Relaxed point defects in Bi2Se3O10 (C2/c)

Each is one defect in a periodic cell, named by the atoms that it adds and removes. Nearby atoms may have rearranged, and its site needn't be the most stable one. Unless it was free, the lattice is the bulk crystal's, which may come from another functional.

O in place of one Bi atom (Bi11O61Se18, charge +1), loosely relaxed in r2SCAN:
90
Lattice="-4.8414 3.7838 -7.4423 3.1583 -7.5676 -7.4482 -7.9997 -11.3514 0.0059" pbc="T T T"
O -7.744 -12.957 -13.59
O -8.776 -12.293 -13.285
O -4.589 -8.536 -13.124
Se -2.392 -4.577 -13.024
O -1.06 -3.742 -12.587
Bi -5.69 -10.188 -12.144
O -6.13 -13.339 -12.023
O -5.861 -5.832 -12.027
O -2.732 -5.505 -11.674
O -6.448 -8.266 -11.15
O -8.18 -10.41 -11.116
O -0.031 -6.822 -11.076
Se -5.197 -7.006 -10.98
Se -5.603 -14.495 -10.949
Se -9.458 -11.5 -10.847
O -3.798 -9.752 -10.695
O -3.738 -1.985 -10.601
O -8.695 -12.814 -10.152
Bi -0.868 -4.962 -10.146
Bi -8.742 -8.307 -9.946
O -5.385 -3.774 -9.765
O -5.407 -11.502 -9.708
O -6.304 -14.195 -9.421
O -5.629 -6.466 -9.422
Se -4.032 -10.658 -9.316
O -9.957 -10.492 -9.336
Se -4.027 -2.942 -9.285
O -2.022 -6.656 -9.205
O -2.758 -11.654 -8.968
O -10.752 -7.579 -8.92
O -2.747 -3.917 -8.901
Bi 0.858 -8.689 -8.552
Bi -7.037 -5.007 -8.599
O -4.345 -16.772 -8.442
Bi -7.259 -12.448 -8.367
O -7.516 -9.473 -8.361
O 0.368 -5.503 -8.241
O -7.497 -1.744 -8.247
O -4.216 -9.73 -7.961
O -7.913 -7.019 -8.004
O -4.312 -2.114 -7.882
Se -2.893 -14.377 -7.698
Se -2.697 -7.051 -7.697
Se -2.759 0.394 -7.723
O -0.06 -10.596 -7.578
O -0.081 -2.993 -7.459
O -1.643 -0.904 -7.408
Se -6.921 -8.282 -7.278
O -1.553 -8.342 -7.291
Se -6.992 -15.701 -7.18
Se -6.971 -0.55 -7.15
O -5.342 -13.068 -6.889
O -5.417 -5.532 -6.911
O -9.983 -4.618 -6.941
O -5.378 2.054 -6.945
O -10.129 -9.749 -6.793
O -2.229 -13.342 -6.566
O -2.132 -5.869 -6.594
Bi -2.319 -10.221 -6.349
Bi -2.433 -2.753 -6.303
O -6.921 -11.233 -6.055
O 1.132 -7.422 -6.013
O -7.045 -3.802 -5.852
O -7.751 -8.488 -5.816
O 0.329 -4.732 -5.651
Se -5.629 -12.158 -5.523
O -3.539 -8.566 -5.466
Se -5.688 -4.684 -5.501
O -3.542 -1.002 -5.489
O -4.304 -11.256 -5.104
O -4.378 -3.744 -5.111
Bi -0.757 -6.471 -4.884
Bi -8.781 -10.191 -4.843
O -1.156 -2.105 -4.545
O -6.001 -13.017 -4.179
O -5.843 -5.678 -4.19
Se -4.255 -0.607 -3.977
Se -4.223 -8.262 -3.945
O -9.65 -8.392 -3.792
O -1.679 -4.606 -3.81
O -6.848 -9.838 -3.545
O -3.136 -6.951 -3.502
Se -0.55 -3.278 -3.472
O -3.549 -9.474 -2.915
O -3.644 -1.758 -2.885
Bi -3.87 -5.029 -2.639
O -8.531 -11.36 -2.319
Se -7.174 -10.427 -2.004
O -1.171 -2.844 -1.943
O -5.009 -6.817 -1.559

O in place of one Bi atom (Bi11O61Se18, charge -1), loosely relaxed in r2SCAN:
90
Lattice="-4.8414 3.7838 -7.4423 3.1583 -7.5676 -7.4482 -7.9997 -11.3514 0.0059" pbc="T T T"
O -7.002 -11.933 -14.005
O -7.954 -12.916 -13.549
O -4.535 -8.587 -13.154
O -9.107 -12.24 -13.064
Se -2.421 -4.614 -12.999
O -1.088 -3.78 -12.562
Bi -5.757 -10.286 -12.231
O -5.836 -5.914 -12.056
O -5.877 -13.276 -11.77
O -2.76 -5.554 -11.671
Se -9.328 -11.726 -11.261
O -8.119 -10.506 -11.15
O -6.42 -8.349 -11.184
O 0.001 -6.812 -11.082
Se -5.187 -7.11 -11.019
Se -5.424 -14.504 -10.792
O -3.693 -9.854 -10.772
O -3.747 -2.014 -10.667
O -8.656 -12.947 -10.336
Bi -0.714 -4.898 -10.177
Bi -8.936 -8.55 -9.884
O -5.341 -3.825 -9.765
O -5.45 -11.385 -9.644
O -5.603 -6.533 -9.461
O -6.339 -14.238 -9.32
Se -4.007 -10.632 -9.348
Se -4.006 -2.942 -9.321
O -10.097 -10.353 -9.225
O -1.928 -6.624 -9.208
O -2.818 -11.712 -8.919
O -2.702 -3.871 -8.92
O -10.769 -7.486 -8.83
Bi -7.026 -5.098 -8.639
Bi -7.319 -12.46 -8.47
Bi 0.859 -8.678 -8.529
O -7.577 -9.544 -8.322
O -7.442 -1.738 -8.281
O 0.41 -5.451 -8.243
O -4.106 -9.606 -8.053
O -7.918 -7.069 -8.022
O -4.307 -2.071 -7.947
Se -2.632 -7.026 -7.723
Se -2.783 0.54 -7.706
Se -2.904 -14.327 -7.648
O -0.046 -10.602 -7.598
O -0.136 -2.954 -7.439
O -1.674 -0.807 -7.391
Se -6.919 -8.323 -7.307
O -1.496 -8.319 -7.291
Se -6.977 -15.615 -7.192
Se -6.938 -0.555 -7.164
O -5.368 -13.043 -6.911
O -5.432 -5.657 -6.877
O -5.394 2.032 -6.93
O -2.187 -13.218 -6.581
O -10.176 -9.661 -6.65
O -2.095 -5.828 -6.619
Bi -2.313 -10.216 -6.373
Bi -2.438 -2.653 -6.342
O -6.976 -11.241 -6.094
O 1.116 -7.447 -6.005
O -7.031 -3.842 -5.928
O -7.688 -8.478 -5.811
O 0.384 -4.712 -5.656
Se -5.643 -12.092 -5.576
O -3.465 -8.515 -5.478
Se -5.689 -4.72 -5.521
O -3.656 -1.002 -5.467
O -4.341 -11.136 -5.23
O -4.368 -3.782 -5.179
Bi -0.751 -6.418 -4.891
Bi -8.827 -10.127 -4.837
O -1.159 -2.053 -4.552
O -5.929 -12.951 -4.197
O -5.849 -5.648 -4.157
Se -4.2 -8.242 -3.97
Se -4.281 -0.572 -3.936
O -9.617 -8.363 -3.757
O -1.664 -4.563 -3.821
O -6.769 -9.897 -3.582
O -3.14 -6.909 -3.515
Se -0.534 -3.236 -3.497
O -3.549 -9.45 -2.947
O -3.656 -1.733 -2.857
Bi -3.928 -5.057 -2.594
O -8.537 -11.227 -2.211
Se -7.14 -10.325 -2.009
O -1.132 -2.794 -1.963
O -4.969 -6.836 -1.493
O -7.417 -8.989 -1.124

O in place of one Bi atom (Bi11O61Se18, charge -3), loosely relaxed in r2SCAN:
90
Lattice="-4.8414 3.7838 -7.4423 3.1583 -7.5676 -7.4482 -7.9997 -11.3514 0.0059" pbc="T T T"
O -4.843 -8.618 -13.185
Se -2.456 -4.528 -13.061
O -8.108 -11.954 -12.766
O -1.28 -3.498 -12.601
Bi -6.064 -10.531 -12.249
O -5.977 -5.975 -11.986
O -5.883 -13.233 -11.773
O -2.658 -5.569 -11.779
Se -9.058 -11.933 -11.391
O -6.61 -8.445 -11.148
O -0.011 -6.813 -11.112
Se -5.35 -7.228 -10.972
Se -5.389 -14.495 -10.852
O -3.766 -2.04 -10.73
O -8.017 -10.711 -10.626
O -3.74 -9.547 -10.615
O -8.556 -13.193 -10.314
Bi -0.762 -4.862 -10.219
Bi -8.896 -8.718 -9.833
O -5.33 -3.863 -9.777
O -5.277 -11.45 -9.684
O -5.715 -6.655 -9.424
Se -4.018 -2.961 -9.373
O -6.11 -14.21 -9.296
Se -4.017 -10.452 -9.284
O -1.945 -6.609 -9.247
O -10.262 -10.358 -9.149
O -2.682 -3.862 -8.968
O -10.86 -7.657 -8.893
O -2.644 -11.287 -8.836
Bi -7.271 -12.443 -8.59
Bi 0.805 -8.698 -8.551
Bi -7.28 -5.155 -8.556
O 0.41 -5.426 -8.317
O -7.628 -1.721 -8.288
O -4.419 -16.906 -8.167
O -7.525 -9.665 -8.216
O -7.96 -7.231 -8.043
O -4.279 -2.07 -7.999
O -4.333 -9.6 -7.901
Se -2.67 -7.03 -7.772
Se -2.949 -14.431 -7.559
Se -2.83 0.527 -7.62
O -0.052 -10.558 -7.525
O -0.101 -2.957 -7.485
O -1.588 -8.361 -7.38
O -9.169 -5.235 -7.38
O -1.662 -0.799 -7.365
Se -6.884 -8.375 -7.282
Se -6.987 -15.635 -7.207
Se -7.097 -0.629 -7.087
O -5.3 -12.957 -7.024
O -9.342 -3.845 -7.046
O -5.324 2.206 -7.026
O -5.631 -5.74 -6.778
O -2.099 -5.86 -6.655
O -10.181 -9.669 -6.576
O -2.52 -13.21 -6.442
Bi -2.398 -2.654 -6.39
Bi -2.374 -10.242 -6.33
O 0.937 -7.565 -6.017
O -7.049 -11.428 -5.919
O -6.904 -3.601 -5.855
O -7.595 -8.533 -5.75
O 0.34 -4.768 -5.702
Se -5.594 -12.15 -5.605
Se -5.712 -4.672 -5.508
O -3.69 -1.043 -5.489
O -3.411 -8.436 -5.424
O -4.25 -3.931 -5.253
O -4.433 -11.037 -5.224
Bi -0.83 -6.436 -4.853
Bi -8.824 -10.127 -4.771
O -1.156 -2.079 -4.561
O -5.676 -13.171 -4.309
O -5.954 -5.484 -4.079
Se -4.285 -8.228 -3.973
Se -4.298 -0.567 -3.966
O -9.677 -8.302 -3.796
O -1.657 -4.573 -3.828
Se -0.547 -3.254 -3.485
O -3.309 -6.895 -3.386
O -6.91 -9.703 -3.347
O -3.717 -9.453 -2.935
O -3.673 -1.738 -2.901
Bi -4.107 -4.949 -2.584
O -8.609 -11.317 -2.296
O -1.186 -2.824 -1.962
Se -7.237 -10.427 -1.871
O -5.58 -6.401 -1.65

O in place of one Bi atom (Bi11O61Se18, charge -2, atomic moments summing to 0.9 μB), loosely relaxed in r2SCAN:
90
Lattice="-4.8414 3.7838 -7.4423 3.1583 -7.5676 -7.4482 -7.9997 -11.3514 0.0059" pbc="T T T"
O -4.806 -8.661 -13.155
Se -2.403 -4.599 -13.042
O -8.403 -12.043 -12.805
O -1.089 -3.724 -12.634
Bi -5.972 -10.484 -12.105
O -5.807 -6.041 -12.065
O -5.948 -13.169 -11.751
O -2.753 -5.478 -11.673
Se -9.15 -11.841 -11.347
O -6.536 -15.81 -11.192
O -6.453 -8.48 -11.087
O -0.036 -6.719 -11.113
Se -5.187 -7.251 -11.022
O -3.709 -9.816 -10.893
Se -5.427 -14.43 -10.832
O -7.957 -10.655 -10.692
O -3.738 -2.057 -10.735
O -8.64 -13.131 -10.291
Bi -0.773 -4.785 -10.203
O -5.377 -3.805 -9.829
Bi -8.815 -8.68 -9.734
O -5.36 -11.313 -9.62
O -5.54 -6.613 -9.479
Se -3.99 -10.413 -9.382
Se -4.042 -2.935 -9.364
O -6.128 -14.137 -9.27
O -1.958 -6.563 -9.22
O -10.159 -10.351 -9.131
O -2.759 -3.875 -8.915
O -2.692 -11.302 -8.835
O -10.781 -7.625 -8.788
Bi -7.01 -5.183 -8.684
Bi -7.381 -12.435 -8.557
Bi 0.856 -8.739 -8.534
O 0.436 -5.416 -8.32
O -9.5 -5.004 -8.251
O -4.151 -9.283 -8.197
O -7.807 -1.841 -8.226
O -4.448 -16.962 -8.088
O -7.446 -9.615 -8.116
O -4.364 -2.034 -8.017
O -7.811 -7.133 -7.871
Se -2.633 -6.939 -7.723
Se -2.788 0.538 -7.616
Se -3.279 -14.406 -7.458
O -0.123 -10.618 -7.539
O -0.144 -2.968 -7.49
O -1.69 -0.84 -7.382
O -1.481 -8.24 -7.285
Se -6.964 -15.604 -7.237
O -9.772 -4.333 -7.158
Se -6.814 -8.356 -7.139
Se -7.164 -0.694 -7.131
O -5.341 -12.875 -6.973
O -5.301 -5.561 -6.962
O -5.375 1.988 -6.93
O -10.104 -9.685 -6.567
O -2.045 -5.742 -6.642
O -2.505 -13.362 -6.382
Bi -2.306 -10.121 -6.384
Bi -2.454 -2.66 -6.34
O 1.114 -7.476 -6.084
O -7.069 -3.896 -6.001
O -7.193 -11.493 -5.846
O 0.445 -4.745 -5.698
Se -5.635 -11.986 -5.603
O -7.584 -8.516 -5.638
Se -5.685 -4.695 -5.596
O -4.608 -10.699 -5.504
O -3.63 -0.961 -5.468
O -3.23 -8.348 -5.308
O -4.434 -3.708 -5.15
Bi -0.71 -6.43 -4.943
Bi -8.851 -10.09 -4.699
O -1.212 -2.13 -4.532
O -5.874 -5.714 -4.29
O -5.496 -12.899 -4.233
Se -4.294 -0.499 -3.96
Se -4.216 -8.47 -3.908
O -1.647 -4.654 -3.857
Se -0.589 -3.317 -3.476
O -6.903 -9.726 -3.264
O -3.446 -7.164 -3.051
O -3.458 -9.724 -3.019
O -3.689 -1.642 -2.866
Bi -4.277 -5.157 -2.529
O -8.533 -11.425 -2.22
O -1.265 -2.93 -1.953
Se -7.209 -10.462 -1.796
O -5.88 -6.417 -1.553

O in place of one Se atom (Bi12O61Se17, charge +2), loosely relaxed in r2SCAN:
90
Lattice="-4.8414 3.7838 -7.4423 3.1583 -7.5676 -7.4482 -7.9997 -11.3514 0.0059" pbc="T T T"
O -6.97 -9.8 -13.913
O -8.42 -12.05 -13.737
O -4.56 -8.505 -13.111
Se -2.397 -4.496 -13.134
O -9.162 -14.814 -12.671
O -6.198 -13.335 -12.176
Bi -5.476 -10.243 -12.158
O -5.842 -5.889 -11.922
O -2.637 -5.428 -11.791
O -8.784 -11.8 -11.134
O -6.383 -8.41 -11.145
O 0.021 -6.847 -10.975
Se -5.71 -14.388 -10.913
O -7.912 -10.838 -10.874
Se -5.217 -7.091 -10.887
O -3.756 -2.15 -10.858
O -3.686 -9.815 -10.632
O -9.052 -12.543 -10.135
Bi -0.862 -4.925 -10.077
Bi -8.764 -8.525 -9.899
O -6.838 -13.989 -9.69
O -5.345 -3.812 -9.672
O -5.209 -11.657 -9.595
O -5.773 -6.608 -9.357
Se -4.001 -2.885 -9.396
Se -3.894 -10.703 -9.231
O -9.958 -10.275 -9.169
O -2.074 -6.587 -9.223
O -10.61 -7.497 -9.027
O -2.673 -3.767 -8.917
O -3.374 -14.475 -8.753
O -2.51 -11.52 -8.835
Bi 0.768 -8.703 -8.623
Bi -7.139 -5.006 -8.623
O 0.369 -5.342 -8.255
Bi -7.153 -12.248 -8.207
O -7.432 -9.525 -8.235
O -4.208 -1.837 -8.133
O -4.562 -17.568 -8.002
O -4.196 -9.747 -7.917
O -8.049 -7.092 -7.919
Se -10.692 -10.675 -7.682
Se -2.713 -6.997 -7.695
O -9.419 -4.643 -7.579
Se -2.695 -14.881 -7.35
O -0.006 -10.453 -7.412
O -8.051 -14.169 -7.335
O -1.533 -8.276 -7.311
O -9.542 -11.922 -7.186
Se -6.878 -8.239 -7.237
Se -7.007 -0.531 -7.174
Se -7.002 -15.571 -7.134
O -5.225 2.192 -7.043
O -5.295 -12.989 -6.923
O -5.514 -5.68 -6.819
O -10.176 -9.423 -6.636
O -2.124 -5.802 -6.638
Bi -10.522 -6.525 -6.531
Bi -2.423 -2.556 -6.417
Bi -2.278 -10.138 -6.284
O 1.074 -7.448 -6.132
O -6.844 -3.608 -5.976
O -6.915 -11.325 -5.887
O -7.61 -8.49 -5.723
O 0.308 -4.716 -5.661
Se -5.518 -12.163 -5.486
Se -5.632 -4.657 -5.526
O -3.681 -0.953 -5.481
O -3.358 -8.376 -5.328
O -4.203 -3.848 -5.243
O -4.271 -11.15 -5.114
Bi -8.86 -10.118 -4.871
Bi -0.732 -6.513 -4.949
O -1.249 -2.181 -4.535
O -5.7 -13.107 -4.154
O -5.91 -5.424 -4.09
Se -4.308 -0.539 -3.955
O -9.741 -8.264 -3.944
Se -4.27 -8.255 -3.887
O -1.644 -4.714 -3.811
Se -0.622 -3.316 -3.453
O -7.135 -9.606 -3.243
O -3.391 -6.946 -3.129
O -3.608 -9.497 -2.899
O -3.762 -1.762 -2.884
Bi -3.795 -4.754 -2.772
O -8.348 -11.821 -2.497
Se -7.28 -10.67 -1.986
O -1.488 -2.995 -1.992
O -2.906 -5.412 -0.808

O in place of one Se atom (Bi12O61Se17, charge -2), loosely relaxed in r2SCAN:
90
Lattice="-4.8414 3.7838 -7.4423 3.1583 -7.5676 -7.4482 -7.9997 -11.3514 0.0059" pbc="T T T"
O -2.438 -5.567 -14.352
O -4.386 -8.404 -13.153
Se -2.598 -4.543 -13.062
O -8.573 -12.105 -12.849
O -1.181 -3.748 -12.738
Bi -5.615 -10.09 -12.246
O -6.036 -5.729 -12.012
O -6.035 -13.351 -11.857
O -2.952 -5.334 -11.664
O -8.451 -11.78 -11.473
O -7.859 -10.437 -11.356
O -6.508 -8.21 -11.387
Se -5.349 -14.606 -10.904
Se -5.427 -6.897 -10.923
O -3.654 -2.384 -10.822
O -3.885 -9.365 -10.475
Bi -8.993 -8.827 -10.201
Bi -0.805 -4.732 -10.105
O -8.815 -13.994 -9.778
O -5.366 -11.391 -9.849
O -5.46 -3.844 -9.713
O -5.882 -14.202 -9.351
O -6.16 -6.554 -9.423
Se -3.973 -3.168 -9.406
Se -4.123 -10.483 -9.267
O -9.953 -10.553 -9.244
O -1.613 -6.825 -9.147
O -10.881 -7.812 -8.972
O -2.902 -4.361 -8.961
Bi -7.521 -12.706 -8.856
O -2.749 -11.349 -8.943
Bi 0.603 -8.752 -8.635
Bi -7.306 -4.855 -8.519
O -7.667 -9.173 -8.33
O 0.412 -5.149 -8.226
O -7.504 -1.852 -8.238
O -4.055 -2.149 -8.106
O -4.097 -17.026 -8.005
O -0.103 -10.736 -7.796
O -4.444 -9.763 -7.802
Se -2.609 -7.146 -7.818
Se -2.696 0.483 -7.737
Se -2.699 -14.439 -7.575
O -8.144 -6.677 -7.512
O -1.669 -8.548 -7.321
Se -6.913 -0.568 -7.261
O -9.562 -12.115 -7.245
Se -7.06 -8.042 -7.233
O -7.765 -14.071 -7.11
O -9.53 -4.346 -7.118
O -5.144 -12.887 -7.015
Se -6.942 -15.594 -6.949
O -5.438 -5.538 -6.943
O -10.181 -9.657 -6.652
O -2.05 -13.19 -6.61
O -2.125 -6.032 -6.623
Bi -2.305 -2.707 -6.374
Bi -2.583 -10.307 -6.256
Bi -10.475 -6.21 -6.2
O 1.023 -7.297 -6.113
O -6.967 -11.231 -6.038
O -6.696 -3.509 -5.886
Se -5.652 -12.145 -5.655
O -7.742 -8.471 -5.72
O 0.067 -4.665 -5.609
Se -5.528 -4.629 -5.562
O -3.727 -1.193 -5.605
O -3.677 -8.544 -5.426
O -4.06 -3.953 -5.185
O -4.424 -11.186 -5.018
Bi -8.864 -10.208 -4.874
Bi -0.866 -6.506 -4.793
O -1.223 -2.129 -4.5
O -5.958 -13.14 -4.349
O -5.875 -5.5 -4.198
Se -4.239 -0.615 -4.071
Se -4.36 -8.106 -3.927
O -9.663 -8.326 -3.824
O -3.032 0.564 -3.782
O -1.616 -4.649 -3.621
O -3.218 -6.822 -3.541
Se -0.515 -3.283 -3.446
O -6.926 -9.661 -3.277
O -3.739 -1.86 -2.976
O -3.809 -9.271 -2.805
Bi -3.974 -4.913 -2.544
O -8.686 -11.184 -2.131
Se -7.215 -10.481 -1.867
O -1.075 -2.726 -1.944
O -5.236 -6.559 -1.685

O in place of one Se atom (Bi12O61Se17, charge -4), loosely relaxed in r2SCAN:
90
Lattice="-4.8414 3.7838 -7.4423 3.1583 -7.5676 -7.4482 -7.9997 -11.3514 0.0059" pbc="T T T"
Bi -7.398 -13.593 -13.383
O -4.364 -8.548 -13.202
O -7.77 -11.542 -13.131
Se -2.633 -4.629 -13.049
O -1.244 -3.807 -12.734
Bi -6.109 -10.254 -12.218
O -5.935 -5.644 -12.087
O -5.645 -13.322 -11.989
O -6.61 -8.057 -11.627
O -2.947 -5.419 -11.635
O -8.33 -13.059 -11.195
Se -5.412 -6.909 -11.04
Se -5.332 -14.526 -10.814
O -3.748 -2.246 -10.844
O -7.678 -10.354 -10.692
O -4.016 -9.267 -10.283
O -9.03 -13.82 -10.108
Bi -0.83 -4.825 -10.139
Bi -8.811 -8.72 -10.007
O -5.277 -11.535 -9.743
O -5.388 -3.872 -9.697
O -6.212 -14.038 -9.46
O -6.108 -6.608 -9.521
Se -3.992 -3.039 -9.414
Bi -7.664 -12.205 -9.281
Se -4.143 -10.475 -9.182
O -1.849 -6.736 -9.233
O -9.863 -10.472 -9.121
O -2.699 -11.253 -8.928
O -2.784 -4.085 -8.927
O -10.926 -7.74 -8.743
Bi 0.641 -8.835 -8.605
Bi -7.339 -4.908 -8.477
O 0.4 -5.269 -8.326
O -7.469 -1.912 -8.328
O -7.499 -9.25 -8.172
O -4.122 -2.005 -8.13
O -4.388 -17.08 -7.819
O -0.09 -10.793 -7.814
Se -2.694 -7.15 -7.821
O -4.5 -9.905 -7.662
Se -2.688 -14.612 -7.639
O -9.514 -4.598 -7.597
Se -2.675 0.591 -7.635
O -8.028 -6.788 -7.502
O -8.141 -14.192 -7.428
O -1.688 -8.519 -7.415
Se -6.9 -0.668 -7.262
O -1.616 -0.733 -7.242
Se -7.075 -15.487 -7.142
Se -6.888 -8.063 -7.135
O -5.339 -5.569 -6.958
O -5.595 1.904 -6.88
O -1.988 -13.267 -6.779
O -5.268 -13.149 -6.769
O -2.158 -6.004 -6.671
O -10.071 -9.603 -6.545
Bi -2.33 -2.645 -6.393
Bi -2.531 -10.34 -6.23
O 0.966 -7.429 -6.113
O -6.967 -3.778 -6.011
O -6.92 -11.26 -5.879
O 0.15 -4.695 -5.703
O -7.498 -8.493 -5.589
Se -5.618 -4.642 -5.61
O -3.683 -1.013 -5.584
Se -5.638 -12.225 -5.488
O -3.657 -8.556 -5.471
O -4.311 -3.693 -5.257
O -4.325 -11.286 -5.014
Bi -8.748 -10.136 -4.765
Bi -0.896 -6.467 -4.842
O -1.124 -2.079 -4.575
O -5.825 -5.536 -4.231
O -5.919 -13.054 -4.07
Se -4.269 -0.541 -4.057
Se -4.312 -8.099 -3.957
O -9.633 -8.226 -3.877
O -1.645 -4.575 -3.784
O -3.122 0.72 -3.742
O -3.185 -6.791 -3.635
Se -0.494 -3.276 -3.52
O -6.965 -9.601 -3.06
O -3.686 -1.777 -3.012
O -3.7 -9.278 -2.892
Bi -4.04 -4.946 -2.511
O -0.694 0.08 -2.13
O -1.063 -2.757 -2.005
O -5.248 -6.552 -1.806
Se -7.296 -10.483 -1.685

O in place of one Se atom (Bi12O61Se17, charge +1, atomic moments summing to 0.9 μB), loosely relaxed in r2SCAN:
90
Lattice="-4.8414 3.7838 -7.4423 3.1583 -7.5676 -7.4482 -7.9997 -11.3514 0.0059" pbc="T T T"
O -7.017 -9.795 -13.884
O -8.414 -12.069 -13.688
O -4.641 -8.518 -13.124
Se -2.386 -4.502 -13.134
O -9.15 -14.836 -12.666
O -6.198 -13.374 -12.134
Bi -5.528 -10.292 -12.135
O -5.882 -5.938 -11.91
O -2.616 -5.464 -11.812
O -6.384 -8.473 -11.116
O -8.813 -11.87 -11.02
O 0.026 -6.862 -10.963
Se -5.636 -14.452 -10.919
Se -5.25 -7.133 -10.873
O -3.758 -2.159 -10.865
O -7.866 -10.867 -10.662
O -3.663 -9.807 -10.67
Bi -0.829 -4.921 -10.094
O -9.018 -12.699 -10.014
Bi -8.839 -8.779 -9.996
O -5.195 -11.628 -9.653
O -5.336 -3.828 -9.67
O -6.659 -14.072 -9.606
Se -3.992 -2.901 -9.405
Se -3.878 -10.685 -9.268
O -5.829 -6.649 -9.348
O -2.065 -6.575 -9.235
O -10.227 -10.254 -9.146
O -10.581 -7.469 -9.048
O -2.509 -11.519 -8.852
O -2.673 -3.793 -8.927
O -3.407 -14.5 -8.728
Bi 0.808 -8.69 -8.617
Bi -7.157 -5.027 -8.609
Bi -7.189 -12.253 -8.358
O 0.381 -5.351 -8.266
O -7.548 -9.495 -8.198
O -4.196 -1.851 -8.14
O -4.552 -17.56 -7.996
O -4.193 -9.724 -7.961
O -8.051 -6.984 -7.777
Se -2.696 -6.984 -7.705
Se -2.786 0.674 -7.613
O -9.435 -4.625 -7.54
O -8.072 -14.171 -7.393
O 0.01 -10.441 -7.416
Se -2.733 -14.883 -7.315
O -1.52 -8.26 -7.322
Se -6.999 -15.548 -7.167
O -9.553 -11.886 -7.166
Se -6.936 -8.218 -7.221
Se -7.04 -0.548 -7.156
O -5.226 2.208 -7.065
O -5.273 -12.978 -6.972
O -5.46 -5.669 -6.816
O -2.109 -5.78 -6.655
O -10.23 -9.423 -6.577
Bi -10.48 -6.542 -6.523
Bi -2.389 -2.53 -6.45
Bi -2.289 -10.126 -6.299
O 1.079 -7.457 -6.119
O -6.825 -3.595 -5.998
O -6.888 -11.284 -5.914
O -7.647 -8.481 -5.693
O 0.329 -4.696 -5.683
Se -5.505 -12.143 -5.557
Se -5.605 -4.627 -5.546
O -3.687 -0.961 -5.468
O -3.345 -8.352 -5.361
O -4.179 -3.812 -5.256
O -4.244 -11.154 -5.152
Bi -0.731 -6.477 -4.958
Bi -8.844 -10.153 -4.879
O -1.215 -2.148 -4.549
O -5.698 -13.116 -4.232
O -5.884 -5.374 -4.095
O -9.726 -8.308 -3.902
Se -4.258 -8.172 -3.917
Se -4.306 -0.55 -3.94
O -1.613 -4.67 -3.831
Se -0.584 -3.28 -3.465
O -7.142 -9.598 -3.239
O -3.361 -6.837 -3.236
O -3.623 -9.392 -2.91
O -3.745 -1.775 -2.878
Bi -3.772 -4.672 -2.801
O -8.335 -11.809 -2.484
Se -7.251 -10.661 -1.977
O -1.458 -2.98 -2.002
O -2.929 -5.396 -0.83

O in place of one Se atom (Bi12O61Se17, charge -1, atomic moments summing to 0.9 μB), loosely relaxed in r2SCAN:
90
Lattice="-4.8414 3.7838 -7.4423 3.1583 -7.5676 -7.4482 -7.9997 -11.3514 0.0059" pbc="T T T"
O -4.409 -8.475 -13.144
Se -2.515 -4.503 -13.071
O -8.586 -12.04 -12.866
O -9.1 -15.043 -12.734
Bi -5.557 -10.171 -12.289
O -6.104 -13.425 -11.966
O -6.033 -5.852 -11.99
O -2.887 -5.28 -11.67
O -8.882 -11.682 -11.645
O -6.482 -8.356 -11.31
O -7.99 -10.645 -11.172
Se -5.359 -14.594 -10.934
Se -5.428 -7.011 -10.9
O -3.688 -2.254 -10.752
O -3.759 -9.549 -10.64
Bi -9.025 -8.792 -10.139
Bi -0.769 -4.612 -10.124
O -8.639 -13.85 -9.903
O -5.424 -11.331 -9.845
O -5.387 -3.912 -9.715
O -5.818 -14.117 -9.377
O -6.182 -6.639 -9.408
Se -3.985 -3.086 -9.361
Se -4.078 -10.526 -9.332
O -10.145 -10.434 -9.197
O -1.663 -6.752 -9.135
O -2.799 -11.507 -8.957
O -10.717 -7.621 -8.886
O -2.796 -4.151 -8.896
Bi -7.437 -12.63 -8.764
Bi 0.608 -8.719 -8.6
Bi -7.242 -4.88 -8.581
O -7.714 -9.246 -8.289
O -7.509 -1.771 -8.268
O 0.446 -5.134 -8.245
O -4.18 -2.106 -8.042
O -4.203 -17.093 -7.942
O -4.33 -9.68 -7.926
Se -2.597 -7.087 -7.783
O -0.115 -10.65 -7.656
Se -2.786 0.535 -7.664
Se -2.7 -14.53 -7.637
O -8.142 -6.728 -7.537
O -1.596 -8.462 -7.274
O -9.613 -12.047 -7.216
Se -7.085 -8.123 -7.202
O -9.601 -4.497 -7.169
Se -6.928 -0.533 -7.237
O -7.852 -14.089 -7.145
Se -6.928 -15.554 -6.976
O -5.22 -12.949 -6.959
O -5.419 -5.584 -6.976
O -5.498 2.047 -6.916
O -2.066 -13.327 -6.614
O -10.233 -9.599 -6.585
O -2.099 -5.95 -6.606
Bi -10.268 -6.512 -6.438
Bi -2.506 -10.274 -6.312
Bi -2.376 -2.65 -6.339
O 1.105 -7.26 -6.124
O -6.914 -11.145 -5.993
O -6.793 -3.625 -5.984
O -7.861 -8.456 -5.716
Se -5.638 -12.118 -5.618
Se -5.567 -4.673 -5.602
O 0.167 -4.661 -5.598
O -3.644 -8.549 -5.468
O -3.764 -1.13 -5.54
O -4.153 -3.911 -5.2
O -4.342 -11.228 -5.041
Bi -8.923 -10.253 -4.816
Bi -0.814 -6.476 -4.836
O -1.239 -2.097 -4.484
O -5.961 -13.067 -4.275
O -5.901 -5.547 -4.24
Se -4.326 -8.132 -3.963
Se -4.25 -0.552 -3.997
O -9.658 -8.359 -3.751
O -1.651 -4.638 -3.711
O -3.001 0.595 -3.704
O -3.191 -6.839 -3.572
Se -0.571 -3.273 -3.432
O -6.933 -9.606 -3.237
O -3.755 -9.303 -2.859
O -3.776 -1.81 -2.91
Bi -3.967 -4.949 -2.602
O -8.535 -11.363 -2.192
Se -7.201 -10.46 -1.852
O -1.217 -2.806 -1.929
O -5.148 -6.654 -1.707
